Relaxed point defects in LiTlMgZnS4 (I-4)

Each is one defect in a periodic cell, named by the atoms that it adds and removes. Nearby atoms may have rearranged, and its site needn't be the most stable one. Unless it was free, the lattice is the bulk crystal's, which may come from another functional.

S in place of one Zn atom (Li6Mg6S25Tl6Zn5, charge +3, atomic moments summing to 0.7 μB), loosely relaxed in r2SCAN+rVV10:
48
Lattice="2.7968 -8.3904 -5.6264 2.7968 8.3904 -5.6264 8.3904 -2.7968 5.6264" pbc="T T T"
Mg 5.573 -2.713 -8.448
S 4.08 1.4 -7.184
S 4.086 -4.159 -7.149
S 7.124 -1.384 -7.122
Tl 5.361 -0.195 -5.804
Li 8.342 -2.798 -5.661
Tl 5.441 -5.325 -5.446
S 4.018 4.243 -4.398
S 4.203 -7.097 -4.214
S 12.561 -4.058 -4.198
S 9.727 -1.512 -4.211
S 7.085 -4.055 -4.113
S 4.204 -1.56 -4.112
S 6.869 1.51 -3.962
Zn 11.101 -2.805 -2.86
Mg 2.814 0.032 -2.929
Zn 5.613 -8.317 -2.817
Mg 2.817 -5.593 -2.843
Mg 8.377 -5.598 -2.711
Zn 5.67 -2.794 -2.747
Mg 8.495 -0.097 -2.688
S 5.687 2.71 -2.75
S 4.316 -4.216 -1.491
S 1.326 -1.27 -1.528
S 9.984 1.404 -1.49
S 4.492 1.53 -1.533
S 6.868 3.911 -1.547
S 9.808 -9.846 -1.437
S 6.825 -6.948 -1.408
S 9.913 -4.203 -1.448
S 6.911 -1.376 -1.416
Tl 2.861 -2.683 -0.146
Li 11.163 -0.127 -0.078
Tl 8.38 -8.345 0.023
Li 11.165 -5.608 0
Li 5.565 -5.527 0.027
Tl 8.41 -2.833 0.032
Li 5.677 -0.053 0.069
Tl 8.576 2.494 0.236
S 9.815 -6.883 1.482
S 6.974 -4.318 1.484
S 4.175 -1.265 1.467
S 9.787 -1.253 1.476
S 6.936 1.24 1.579
Mg 5.614 -2.757 2.708
Zn 8.46 -5.525 2.787
Zn 8.351 -0.091 2.896
Li 8.379 -2.789 5.586

S in place of one Zn atom (Li6Mg6S25Tl6Zn5, charge +1, atomic moments summing to 0.7 μB), loosely relaxed in r2SCAN+rVV10:
48
Lattice="2.7968 -8.3904 -5.6264 2.7968 8.3904 -5.6264 8.3904 -2.7968 5.6264" pbc="T T T"
Mg 5.569 -2.797 -8.451
Mg 5.554 2.809 -8.436
S 7.105 -1.455 -7.152
S 4.022 -4.151 -7.091
S 4.101 1.38 -7.127
Tl 5.679 0.038 -5.672
Tl 5.488 5.577 -5.673
Li 8.296 -2.787 -5.622
Li 2.796 -2.707 -5.591
Tl 5.391 -5.373 -5.412
S 7.275 1.439 -4.365
S 4.012 4.155 -4.292
S 12.588 -4.098 -4.178
S 9.804 -1.588 -4.227
S 4.132 -7.123 -4.147
S 7.001 -4.018 -4.076
S 4.237 -1.4 -4.149
Mg 8.458 -0.062 -2.901
Mg 8.322 5.532 -2.89
Zn 5.595 -8.414 -2.835
Mg 8.409 -5.566 -2.799
Zn 11.185 -2.819 -2.819
Zn 5.587 -2.688 -2.754
Mg 2.845 0.086 -2.842
S 5.679 2.578 -2.43
S 9.947 1.372 -1.583
S 9.791 -9.895 -1.481
S 6.898 -6.987 -1.546
S 4.26 -4.15 -1.529
S 9.882 -4.179 -1.455
S 1.318 -1.288 -1.548
S 6.928 -1.296 -1.463
S 6.81 3.954 -1.362
S 4.3 1.495 -1.215
Li 5.661 -5.497 -0.17
Li 11.174 -0.044 -0.092
Tl 8.364 -8.366 -0.015
Tl 8.409 -2.74 0.022
Li 5.646 -0.081 0.101
Tl 8.595 2.526 0.143
S 9.803 -6.876 1.439
S 6.97 -4.289 1.423
S 4.156 -1.349 1.445
S 9.814 -1.221 1.494
S 6.978 1.249 1.544
Zn 8.431 -5.52 2.756
Zn 8.345 -0.085 2.901
Li 8.37 -2.813 5.583

S in place of one Tl atom (Li6Mg6S25Tl5Zn6, charge +3), relaxed in r2SCAN+rVV10:
48
Lattice="2.7968 -8.3904 -5.6264 2.7968 8.3904 -5.6264 8.3904 -2.7968 5.6264" pbc="T T T"
Mg 5.442 -2.788 -8.414
S 4.063 -4.209 -7.062
S 6.832 -1.131 -6.783
S 4.37 1.125 -6.8
Tl 5.548 -5.632 -5.616
Li 8.499 -2.859 -5.563
S 5.597 0.004 -5.625
S 6.714 1.252 -4.453
S 4.476 -1.232 -4.448
S 7.046 -4.146 -4.186
S 12.598 -4.118 -4.234
S 4.127 4.225 -4.155
S 4.155 -7.158 -4.139
S 9.875 -1.513 -4.139
Zn 11.039 -3.078 -2.955
Zn 5.741 -8.155 -2.851
Mg 8.409 -0.106 -2.853
Mg 2.783 0.138 -2.893
Mg 2.922 -5.593 -2.781
Mg 8.406 -5.628 -2.777
Mg 8.412 5.563 -2.805
Zn 5.842 -2.919 -2.712
Zn 5.319 2.959 -2.686
S 1.351 -1.347 -1.621
S 9.855 1.37 -1.587
S 9.938 -9.848 -1.504
S 4.285 -4.085 -1.496
S 6.866 -1.328 -1.462
S 4.291 1.348 -1.455
S 6.887 4.148 -1.535
S 6.933 -6.958 -1.356
S 9.869 -4.236 -1.407
Li 5.566 -5.517 -0.085
Tl 8.544 -8.419 -0.01
Li 11.152 -5.654 -0.007
Tl 8.343 -2.779 0.03
Tl 2.769 -2.639 -0.009
Li 11.154 0.105 0.008
Tl 8.352 2.682 -0.031
Li 5.549 -0.024 0.073
S 6.949 -4.325 1.446
S 9.79 -1.23 1.396
S 6.96 1.267 1.495
S 9.855 -6.947 1.563
S 4.156 -1.294 1.598
Zn 8.386 -5.588 2.765
Zn 8.388 -0.01 2.804
Li 8.427 -2.849 5.548

S in place of one Tl atom (Li6Mg6S25Tl5Zn6, charge +1), relaxed in r2SCAN+rVV10:
48
Lattice="2.7968 -8.3904 -5.6264 2.7968 8.3904 -5.6264 8.3904 -2.7968 5.6264" pbc="T T T"
Mg 5.566 -2.787 -8.408
Mg 5.636 2.779 -8.411
S 4.088 -4.194 -7.089
S 7.028 -1.321 -6.992
S 4.195 1.286 -6.971
Tl 5.583 -5.612 -5.621
Li 2.801 -2.814 -5.625
Li 8.441 -2.81 -5.605
S 5.595 -0.001 -5.63
S 4.32 -1.38 -4.277
S 6.866 1.418 -4.256
S 7.025 -4.105 -4.167
S 12.619 -4.099 -4.17
S 4.158 4.136 -4.158
S 4.168 -7.12 -4.148
S 9.842 -1.513 -4.116
Mg 8.379 -0.033 -2.85
Mg 2.799 0.052 -2.868
Zn 5.602 -8.329 -2.784
Mg 8.396 -5.601 -2.802
Zn 11.197 -2.883 -2.803
Zn 5.673 -2.791 -2.828
Zn 5.504 2.801 -2.817
Mg 8.389 5.578 -2.813
S 9.902 -9.822 -1.491
S 4.295 -4.139 -1.512
S 1.327 -1.367 -1.549
S 6.871 -1.351 -1.472
S 4.289 1.358 -1.47
S 9.864 1.381 -1.529
S 6.878 4.163 -1.518
S 6.907 -6.971 -1.435
S 9.884 -4.224 -1.445
Tl 8.447 -8.399 0.001
Li 5.554 -5.58 -0.045
Tl 8.352 -2.799 -0.001
Tl 2.784 -2.741 -0.005
Li 0.02 -0.019 -0.041
Li 5.566 -0.008 0.036
Li 11.169 0.03 -0.002
Tl 8.38 2.769 -0.001
S 9.783 -1.277 1.438
S 9.832 -6.914 1.519
S 6.951 -4.321 1.459
S 4.173 -1.292 1.534
S 6.97 1.288 1.483
Zn 8.387 -5.591 2.794
Zn 8.388 -0.002 2.809

S in place of one Tl atom (Li6Mg6S25Tl5Zn6, charge +2, atomic moments summing to 0.7 μB), loosely relaxed in r2SCAN+rVV10:
48
Lattice="2.7968 -8.3904 -5.6264 2.7968 8.3904 -5.6264 8.3904 -2.7968 5.6264" pbc="T T T"
Mg 5.527 -2.809 -8.418
S 4.082 -4.205 -7.079
S 6.961 -1.268 -6.924
S 4.273 1.188 -6.885
Tl 5.576 -5.622 -5.619
Li 8.477 -2.824 -5.583
S 5.612 0.006 -5.629
S 4.412 -1.281 -4.385
S 6.791 1.367 -4.32
S 7.036 -4.114 -4.181
S 12.623 -4.113 -4.19
S 4.157 4.155 -4.166
S 4.161 -7.131 -4.143
S 9.882 -1.515 -4.098
Mg 2.777 0.103 -2.878
Zn 5.619 -8.276 -2.775
Mg 2.877 -5.598 -2.785
Mg 8.393 -5.611 -2.793
Zn 11.169 -2.968 -2.827
Zn 5.746 -2.806 -2.816
Mg 8.401 -0.061 -2.843
Zn 5.45 2.832 -2.785
Mg 8.388 5.573 -2.808
S 1.334 -1.357 -1.585
S 9.91 -9.833 -1.496
S 4.296 -4.089 -1.533
S 6.866 -1.332 -1.467
S 4.288 1.345 -1.465
S 9.862 1.384 -1.546
S 6.881 4.144 -1.528
S 6.909 -6.966 -1.402
S 9.871 -4.234 -1.422
Li 5.545 -5.548 -0.078
Li 0.027 -0.028 -0.055
Tl 8.482 -8.406 -0.006
Li 11.18 -5.63 -0.007
Tl 8.335 -2.798 0.009
Tl 2.778 -2.697 -0.009
Li 11.16 0.05 0
Tl 8.363 2.738 0.001
Li 5.549 -0.014 0.064
S 9.773 -1.259 1.412
S 9.839 -6.924 1.54
S 6.934 -4.326 1.45
S 6.963 1.281 1.492
S 4.142 -1.291 1.575
Zn 8.377 -5.585 2.779
Zn 8.383 -0.005 2.809

Li in place of one S atom (Li7Mg6S23Tl6Zn6, charge +1), loosely relaxed in r2SCAN+rVV10:
48
Lattice="2.7968 -8.3904 -5.6264 2.7968 8.3904 -5.6264 8.3904 -2.7968 5.6264" pbc="T T T"
Li 5.817 0.111 -8.642
Mg 5.557 -2.987 -8.404
Zn 8.815 -0.249 -8.18
S 4.316 1.422 -7.322
S 7.055 -1.326 -7.211
S 4.135 -4.257 -7.005
Li 2.888 -2.706 -5.777
Li 2.885 2.766 -5.735
Li 8.302 -2.859 -5.634
Tl 5.577 5.591 -5.608
Tl 5.655 0.091 -5.468
Tl 5.065 -6.06 -5.114
S 6.889 -4.153 -4.237
S 12.674 -4.123 -4.174
S 9.796 -1.464 -4.247
S 4.2 -1.441 -4.176
S 4.211 4.048 -4.183
S 7.04 1.616 -4.085
Mg 8.397 -5.483 -2.932
Zn 11.167 -2.784 -2.919
Zn 5.721 -2.74 -2.888
Mg 2.755 -5.179 -2.783
Mg 8.468 0.047 -2.85
Mg 2.889 0.117 -2.788
Zn 5.515 2.806 -2.66
S 9.904 -9.739 -1.579
S 9.918 -4.139 -1.55
S 6.947 -6.905 -1.487
S 4.391 -4.102 -1.467
S 1.384 -1.366 -1.537
S 6.944 -1.297 -1.528
S 9.988 1.432 -1.532
S 6.938 4.285 -1.503
S 4.192 1.491 -1.332
Li 10.958 5.387 -0.343
Tl 8.45 -2.702 -0.054
Li 5.631 0.106 -0.102
Tl 8.363 2.748 -0.101
Tl 8.48 -8.363 -0.027
Li 5.604 -5.561 -0.013
S 9.821 -6.729 1.337
S 7.027 -4.243 1.388
S 4.277 -1.262 1.385
S 9.881 -1.244 1.419
S 7.022 1.329 1.447
Zn 8.411 -5.499 2.742
Mg 5.646 -2.787 2.726
Zn 8.509 0.1 2.784

Li in place of one S atom (Li7Mg6S23Tl6Zn6, charge +3), loosely relaxed in r2SCAN+rVV10:
48
Lattice="2.7968 -8.3904 -5.6264 2.7968 8.3904 -5.6264 8.3904 -2.7968 5.6264" pbc="T T T"
Mg 5.563 -2.893 -8.667
Li 5.646 0.147 -8.525
Zn 8.799 -0.352 -8.034
Mg 5.033 3.434 -7.908
S 4.108 -4.159 -7.184
S 6.969 -1.38 -7.223
S 4.152 1.334 -7.174
Tl 5.973 -5.232 -6.003
Li 2.872 -2.737 -5.722
Li 8.378 -2.737 -5.639
Tl 5.627 0.053 -5.416
S 4.252 4.029 -4.266
S 12.61 -4.043 -4.231
S 4.182 -1.513 -4.175
S 9.787 -1.471 -4.206
S 7.136 1.535 -4.15
S 7.019 -4.074 -4.134
Mg 8.431 -5.638 -2.859
Zn 11.078 -2.842 -2.881
Zn 5.692 2.823 -2.883
Zn 5.582 -2.752 -2.807
Mg 2.805 0.007 -2.843
Mg 8.466 -0.005 -2.786
S 9.922 -9.704 -1.5
S 4.337 -4.197 -1.471
S 9.887 -4.232 -1.516
S 1.407 -1.425 -1.482
S 6.911 -1.37 -1.51
S 4.388 1.377 -1.545
S 9.998 1.416 -1.506
S 6.883 4.288 -1.514
S 6.921 -6.954 -1.449
Li 10.956 5.354 -0.385
Tl 8.396 -2.804 -0.05
Li 5.7 0.049 -0.051
Tl 8.355 2.772 -0.139
Li 5.63 -5.563 -0.024
Li 11.163 -0.084 -0.031
Tl 8.469 -8.349 0.066
Tl 2.931 -2.741 0.089
S 9.825 -6.723 1.387
S 6.961 -4.247 1.443
S 9.83 -1.325 1.431
S 7.049 1.316 1.421
S 4.308 -1.192 1.461
Zn 8.371 -5.481 2.745
Zn 8.443 -0.021 2.717
Mg 5.663 -2.747 2.803

Li in place of one S atom (Li7Mg6S23Tl6Zn6, charge -1), loosely relaxed in r2SCAN+rVV10:
48
Lattice="2.7968 -8.3904 -5.6264 2.7968 8.3904 -5.6264 8.3904 -2.7968 5.6264" pbc="T T T"
Mg 5.376 2.901 -8.36
Mg 5.492 -2.888 -8.284
Zn 8.719 0.109 -7.897
S 6.994 -1.172 -7.156
S 4.029 -4.182 -6.987
S 3.989 1.473 -7.047
Li 8.36 -2.681 -5.714
Li 8.358 2.888 -5.565
Tl 5.512 0.116 -5.487
Li 2.806 3.022 -5.532
Tl 5.059 -6.179 -5.248
S 7.045 -4.196 -4.517
Li 4.64 6.796 -4.441
S 12.648 -4.009 -4.092
S 4.153 -1.512 -4.131
S 9.759 -1.406 -4.148
S 6.948 1.634 -4.098
S 4.224 4.39 -4.143
Zn 5.709 -3.022 -3.108
Mg 8.35 -5.476 -2.97
Zn 11.129 -2.751 -2.804
Mg 2.776 0.055 -2.76
Mg 8.303 0.064 -2.792
Zn 5.414 2.965 -2.758
S 4.736 -4.952 -2.127
S 6.775 -1.454 -1.582
S 9.887 -9.674 -1.483
S 9.833 -4.161 -1.511
S 4.227 1.476 -1.508
S 9.822 1.478 -1.473
S 6.916 4.367 -1.532
S 1.349 -1.331 -1.343
S 7.124 -6.74 -1.21
Tl 3.615 -3.009 -0.371
Li 10.978 5.549 -0.209
Li 5.535 0.123 -0.096
Li 11.15 -5.527 -0.046
Tl 8.37 -2.685 -0.035
Tl 8.342 2.95 -0.008
Tl 8.527 -8.304 0.135
S 6.992 1.359 1.411
S 6.921 -4.111 1.51
S 9.8 -1.228 1.453
S 9.789 -6.687 1.591
S 4.117 -0.885 1.639
Mg 5.513 -2.539 2.768
Zn 8.438 0.151 2.802
Zn 8.319 -5.38 2.939

Li in place of one S atom (Li7Mg6S23Tl6Zn6, charge +2, atomic moments summing to 0.6 μB), loosely relaxed in r2SCAN+rVV10:
48
Lattice="2.7968 -8.3904 -5.6264 2.7968 8.3904 -5.6264 8.3904 -2.7968 5.6264" pbc="T T T"
Mg 5.596 -2.953 -8.527
Li 5.671 0.127 -8.537
Zn 8.822 -0.289 -8.1
Mg 5.172 3.381 -8.029
S 7.015 -1.325 -7.23
S 4.189 1.36 -7.211
S 4.114 -4.185 -7.118
Li 8.319 -2.821 -5.686
Li 2.886 -2.741 -5.742
Tl 5.467 -5.755 -5.521
Tl 5.642 0.061 -5.416
S 4.256 4.053 -4.254
S 6.989 -4.101 -4.175
S 12.644 -4.101 -4.195
S 4.196 -1.504 -4.18
S 9.772 -1.496 -4.238
S 7.102 1.577 -4.128
Mg 8.427 -5.557 -2.88
Zn 11.104 -2.837 -2.909
Zn 5.666 -2.76 -2.847
Mg 8.471 0.014 -2.825
Mg 2.862 0.061 -2.841
Zn 5.627 2.846 -2.793
S 9.93 -9.717 -1.525
S 6.947 -6.925 -1.455
S 4.364 -4.15 -1.467
S 9.913 -4.197 -1.511
S 1.405 -1.39 -1.526
S 6.933 -1.336 -1.52
S 4.346 1.422 -1.513
S 9.991 1.428 -1.525
S 6.94 4.304 -1.527
Li 10.941 5.335 -0.376
Tl 8.434 -2.743 -0.059
Li 11.194 -0.048 -0.054
Li 5.675 0.09 -0.104
Tl 8.35 2.76 -0.124
Tl 8.464 -8.379 0.029
Li 5.623 -5.557 -0.022
Tl 2.882 -2.726 0.058
S 9.816 -6.738 1.362
S 6.998 -4.235 1.405
S 9.845 -1.273 1.435
S 4.314 -1.195 1.419
S 7.025 1.325 1.419
Zn 8.385 -5.485 2.731
Mg 5.679 -2.744 2.755
Zn 8.465 0.063 2.754

Li in place of one Tl atom (Li7Mg6S24Tl5Zn6, charge -2), relaxed in r2SCAN+rVV10:
48
Lattice="2.7968 -8.3904 -5.6264 2.7968 8.3904 -5.6264 8.3904 -2.7968 5.6264" pbc="T T T"
Mg 5.65 -2.716 -8.367
Zn 8.323 -0.08 -8.374
Mg 5.551 2.724 -8.365
S 4.091 -4.174 -7.115
S 7.026 -1.333 -7.02
S 4.167 1.352 -7.016
Li 8.324 -2.744 -5.667
Li 2.848 2.739 -5.661
Tl 5.592 -5.593 -5.625
Li 2.857 -2.743 -5.586
Li 5.599 0.009 -5.631
Tl 11.155 0.003 -5.595
Li 8.333 2.734 -5.598
Tl 5.59 5.55 -5.626
S 4.263 -1.431 -4.235
S 6.935 1.442 -4.226
S 4.186 -7.097 -4.149
S 7.008 -4.098 -4.143
S 12.596 -4.083 -4.143
S 9.765 -1.518 -4.139
S 4.154 4.107 -4.131
Zn 5.515 -2.736 -2.886
Mg 2.882 -0.061 -2.883
Mg 8.313 0.046 -2.892
Zn 5.656 2.74 -2.892
Mg 8.398 -5.595 -2.822
Zn 11.198 2.782 -2.809
Mg 8.372 5.586 -2.822
Zn 11.254 -2.705 -2.734
S 9.873 -9.805 -1.478
S 6.903 -6.983 -1.495
S 4.308 -4.215 -1.487
S 9.897 -4.218 -1.486
S 1.314 -1.379 -1.487
S 6.891 -1.394 -1.483
S 4.291 1.394 -1.485
S 9.886 1.356 -1.487
S 6.872 4.215 -1.474
Tl 8.398 -2.795 -0.018
Li 0.006 -0.003 -0.002
Li 5.586 -0.003 -0.024
Tl 8.416 2.821 -0.019
S 9.828 -6.899 1.477
S 6.978 -4.308 1.471
S 4.205 -1.295 1.462
S 9.804 -1.309 1.492
S 6.985 1.294 1.454
Zn 8.395 -0.002 2.812

Li in place of one Tl atom (Li7Mg6S24Tl5Zn6, charge -1, atomic moments summing to 0.7 μB), loosely relaxed in r2SCAN+rVV10:
48
Lattice="2.7968 -8.3904 -5.6264 2.7968 8.3904 -5.6264 8.3904 -2.7968 5.6264" pbc="T T T"
Mg 5.602 -2.738 -8.416
Zn 8.37 -0.034 -8.425
Mg 5.596 2.744 -8.407
S 4.083 -4.164 -7.114
S 6.992 -1.278 -7.094
S 4.21 1.286 -7.084
Tl 5.597 -5.574 -5.634
Li 2.861 -2.727 -5.591
Li 8.303 -2.71 -5.642
Li 5.595 0.009 -5.556
Li 2.869 2.696 -5.633
Li 8.33 2.716 -5.608
Tl 5.586 5.563 -5.631
S 4.197 -7.097 -4.174
S 12.585 -4.082 -4.181
S 9.772 -1.499 -4.154
S 4.271 -1.416 -4.188
S 6.931 1.429 -4.173
S 6.999 -4.076 -4.142
S 4.164 4.096 -4.134
Mg 2.85 -0.049 -2.851
Zn 5.623 2.741 -2.856
Mg 8.395 -5.583 -2.827
Zn 5.536 -2.737 -2.843
Zn 11.218 -2.749 -2.787
Mg 8.345 0.03 -2.849
Zn 11.196 2.774 -2.806
Mg 8.377 5.579 -2.82
S 9.881 -9.804 -1.489
S 6.905 -6.975 -1.491
S 4.309 -4.217 -1.476
S 9.894 -4.212 -1.483
S 1.3 -1.387 -1.483
S 6.898 -1.39 -1.463
S 9.914 1.338 -1.466
S 4.283 1.391 -1.472
S 6.851 4.223 -1.475
Tl 8.392 -8.374 0.013
Tl 8.382 -2.813 0.002
Li 5.588 -0.001 -0.019
Tl 8.395 2.798 -0.027
S 9.837 -6.891 1.483
S 6.966 -4.334 1.481
S 4.211 -1.3 1.463
S 9.802 -1.316 1.488
S 6.978 1.293 1.458
Zn 8.396 0.001 2.806
Li 8.396 -2.792 5.61

Mg in place of one S atom (Li6Mg7S23Tl6Zn6, charge +2), loosely relaxed in r2SCAN+rVV10:
48
Lattice="2.7968 -8.3904 -5.6264 2.7968 8.3904 -5.6264 8.3904 -2.7968 5.6264" pbc="T T T"
Mg 5.943 0.412 -8.984
Mg 5.553 -2.992 -8.409
Mg 5.174 3.602 -8.001
S 7.018 -1.185 -7.353
S 4.312 1.427 -7.385
S 4.177 -4.295 -6.975
Li 2.916 -2.718 -5.793
Li 8.26 -2.907 -5.646
Tl 5.64 0.114 -5.453
Tl 5.054 -6.12 -5.113
S 9.748 -1.48 -4.283
S 6.847 -4.219 -4.24
S 12.688 -4.087 -4.172
S 4.215 -1.459 -4.201
S 4.224 4.063 -4.194
S 7.028 1.625 -4.075
Mg 8.407 -5.488 -2.922
Zn 5.704 -2.774 -2.893
Zn 11.085 -2.799 -2.95
Mg 8.454 0.034 -2.862
Mg 2.903 0.071 -2.777
Zn 5.481 2.79 -2.66
Zn 6.111 -8.574 -2.52
S 1.473 -1.507 -1.552
S 9.972 -9.777 -1.507
S 9.924 -4.15 -1.541
S 6.945 -1.325 -1.545
S 9.996 1.425 -1.55
S 6.93 4.282 -1.515
S 7.01 -6.878 -1.418
S 4.415 -4.121 -1.42
S 4.192 1.462 -1.319
Li 10.776 5.017 -0.622
Tl 8.454 -2.698 -0.059
Li 5.689 0.121 -0.125
Tl 8.317 2.706 -0.13
Tl 8.504 -8.41 0.001
Li 5.627 -5.564 0.03
Li 11.201 -0.018 -0.047
Tl 2.923 -2.766 0.157
S 9.827 -6.724 1.297
S 7.018 -4.204 1.413
S 9.885 -1.283 1.449
S 4.376 -1.189 1.426
S 7.062 1.315 1.482
Zn 8.397 -5.51 2.67
Mg 5.671 -2.752 2.772
Zn 8.543 0.062 2.821

Mg in place of one S atom (Li6Mg7S23Tl6Zn6, charge +4), loosely relaxed in r2SCAN+rVV10:
48
Lattice="2.7968 -8.3904 -5.6264 2.7968 8.3904 -5.6264 8.3904 -2.7968 5.6264" pbc="T T T"
Mg 5.606 -2.88 -8.763
Mg 5.567 0.354 -8.644
Zn 8.867 -0.253 -8.008
Mg 4.737 3.859 -7.502
S 6.928 -1.196 -7.362
S 4.162 -4.104 -7.244
S 4.086 1.443 -7.162
Tl 5.968 -5.251 -6.039
Li 2.857 -2.805 -5.725
Li 8.331 -2.734 -5.68
Tl 5.52 0.107 -5.34
S 4.316 4.049 -4.363
S 9.741 -1.482 -4.25
S 7.024 -4.096 -4.167
S 12.589 -3.988 -4.246
S 4.176 -1.576 -4.193
S 7.127 1.536 -4.169
Mg 8.456 -5.614 -2.864
Zn 10.959 -2.82 -2.862
Zn 5.656 2.8 -2.913
Zn 5.575 -2.824 -2.814
Mg 2.778 -0.118 -2.805
Mg 8.426 -0.037 -2.811
S 4.365 1.344 -1.579
S 6.85 4.311 -1.56
S 4.337 -4.29 -1.496
S 9.887 -4.236 -1.473
S 1.515 -1.725 -1.488
S 6.885 -1.402 -1.525
S 9.959 1.405 -1.528
S 10.069 -9.733 -1.396
S 7.034 -6.929 -1.379
Li 10.94 5.053 -0.599
Tl 8.26 2.748 -0.2
Li 5.744 0.094 -0.095
Li 5.658 -5.574 -0.019
Tl 8.381 -2.788 -0.047
Li 11.034 -0.061 0.048
Tl 8.533 -8.396 0.109
Tl 3.26 -2.762 0.211
S 9.885 -6.817 1.444
S 7.079 1.31 1.439
S 6.927 -4.209 1.462
S 9.829 -1.398 1.492
S 4.445 -1.101 1.535
Zn 8.317 -5.557 2.6
Zn 8.485 -0.021 2.746
Mg 5.736 -2.691 2.9

Mg in place of one S atom (Li6Mg7S23Tl6Zn6, charge -2), relaxed in r2SCAN+rVV10:
48
Lattice="2.7968 -8.3904 -5.6264 2.7968 8.3904 -5.6264 8.3904 -2.7968 5.6264" pbc="T T T"
Zn 8.063 0.125 -8.455
Mg 5.65 -2.82 -8.321
S 3.843 -3.914 -7.243
S 4.236 1.424 -7.073
S 7.14 -1.446 -6.95
Tl 5.436 5.078 -5.96
Li 13.696 -2.759 -5.768
Li 8.575 -2.747 -5.601
Li 2.9 2.848 -5.62
Li 8.393 2.756 -5.597
Tl 5.648 -0.029 -5.509
Tl 5.017 -5.435 -5.296
S 7.142 -4.006 -4.332
S 12.728 -3.99 -4.075
S 4.137 -1.493 -4.109
S 9.87 -1.436 -4.064
S 7.012 1.523 -4.015
S 4.036 3.846 -3.819
Mg 3.124 -5.968 -2.965
Mg 2.8 0.226 -2.984
Mg 8.273 -5.531 -2.875
Zn 5.716 -2.864 -2.938
Zn 11.231 -2.77 -2.709
Mg 8.466 0.043 -2.729
Zn 5.528 2.724 -2.563
S 4.665 -4.568 -1.829
S 1.183 -0.951 -1.606
S 9.841 -9.694 -1.518
S 6.837 -6.965 -1.483
S 9.84 -4.197 -1.474
S 6.849 -1.343 -1.524
S 9.992 1.478 -1.418
S 6.974 4.185 -1.427
S 4.122 1.293 -1.256
Tl 8.403 -8.227 0.029
Li 11.099 -5.55 0.041
Tl 8.315 -2.769 -0.037
Li 5.594 -0.085 0.03
Tl 8.469 2.845 0.15
Mg 2.637 -0.089 0.165
S 9.723 -1.153 1.316
S 6.879 1.336 1.402
S 6.983 -4.322 1.481
S 4.144 -1.347 1.513
S 9.967 -6.964 1.654
Mg 5.574 -2.781 2.797
Zn 8.353 0.121 2.763
Zn 8.492 -5.518 2.853

Mg in place of one S atom (Li6Mg7S23Tl6Zn6, charge +3, atomic moments summing to 0.6 μB), loosely relaxed in r2SCAN+rVV10:
48
Lattice="2.7968 -8.3904 -5.6264 2.7968 8.3904 -5.6264 8.3904 -2.7968 5.6264" pbc="T T T"
Mg 5.89 0.333 -8.85
Mg 5.618 -2.996 -8.47
Zn 8.901 -0.243 -8.105
Mg 5.113 3.583 -7.978
S 7.018 -1.236 -7.287
S 4.283 1.404 -7.339
S 4.429 -4.558 -7.047
Li 3.029 -2.81 -5.805
Li 8.257 -2.916 -5.635
Tl 5.629 0.119 -5.407
Tl 5.058 -6.109 -4.728
S 9.747 -1.5 -4.268
S 4.253 4.078 -4.275
S 6.862 -4.221 -4.183
S 12.694 -4.107 -4.15
S 4.202 -1.464 -4.183
S 7.034 1.617 -4.055
Mg 8.44 -5.506 -2.875
Zn 5.686 -2.756 -2.861
Zn 11.073 -2.815 -2.936
Mg 8.468 0.022 -2.85
Mg 2.819 0.092 -2.846
Zn 5.544 2.888 -2.732
S 1.449 -1.458 -1.566
S 10.032 1.437 -1.592
S 9.953 -9.76 -1.524
S 9.965 -4.188 -1.509
S 4.386 -4.135 -1.45
S 6.897 -1.279 -1.534
S 6.952 4.306 -1.505
S 6.988 -6.899 -1.423
S 3.983 1.723 -1.427
Li 10.797 5.089 -0.573
Tl 8.367 2.703 -0.166
Tl 8.406 -2.732 -0.107
Li 11.205 -0.022 -0.091
Li 5.633 0.247 -0.109
Tl 8.483 -8.413 0.015
Li 5.595 -5.575 0.006
Tl 2.931 -2.721 0.09
S 9.86 -6.737 1.273
S 9.858 -1.287 1.349
S 6.994 -4.22 1.375
S 4.353 -1.15 1.4
S 7.104 1.348 1.484
Zn 8.417 -5.475 2.629
Mg 5.675 -2.738 2.732
Zn 8.537 -0.016 2.763

Mg in place of one Li atom (Li5Mg7S24Tl6Zn6, charge +1), loosely relaxed in r2SCAN+rVV10:
48
Lattice="2.7968 -8.3904 -5.6264 2.7968 8.3904 -5.6264 8.3904 -2.7968 5.6264" pbc="T T T"
Mg 5.597 -2.813 -8.436
Zn 8.393 -0.03 -8.42
S 4.084 -4.174 -7.096
S 7.08 -1.417 -7.11
S 4.099 1.421 -7.11
Tl 5.657 -5.534 -5.664
Li 8.38 -2.789 -5.638
Tl 5.592 0.006 -5.619
Tl 11.123 0.06 -5.581
Tl 5.637 5.533 -5.583
S 4.198 -7.066 -4.155
S 12.569 -4.113 -4.16
S 4.182 -1.511 -4.158
S 9.765 -1.513 -4.158
S 7.012 1.51 -4.158
S 4.165 4.072 -4.156
S 7.019 -4.075 -4.143
Mg 2.78 -5.566 -2.803
Mg 8.399 -5.588 -2.813
Zn 5.595 -2.782 -2.811
Zn 11.169 -2.768 -2.788
Mg 2.823 0.007 -2.831
Mg 8.378 -0.008 -2.819
Zn 5.595 2.789 -2.822
Zn 11.15 2.787 -2.828
Mg 8.374 5.581 -2.825
S 9.863 -9.777 -1.474
S 6.874 -6.967 -1.493
S 4.305 -4.21 -1.481
S 9.899 -4.209 -1.477
S 1.316 -1.403 -1.477
S 6.884 -1.378 -1.47
S 4.311 1.377 -1.472
S 9.895 1.369 -1.479
S 6.872 4.217 -1.479
Tl 8.331 2.738 -0.051
Li 5.59 -5.592 -0.007
Li 11.187 -5.582 -0.006
Tl 8.388 -2.795 -0.007
Li 5.593 -0.011 -0.003
Li 11.181 -0.019 -0.008
S 9.802 -6.863 1.473
S 6.97 -4.296 1.472
S 4.209 -1.288 1.475
S 9.807 -1.301 1.481
S 6.97 1.276 1.483
Zn 8.423 0.012 2.796
Mg 8.387 -2.794 5.622
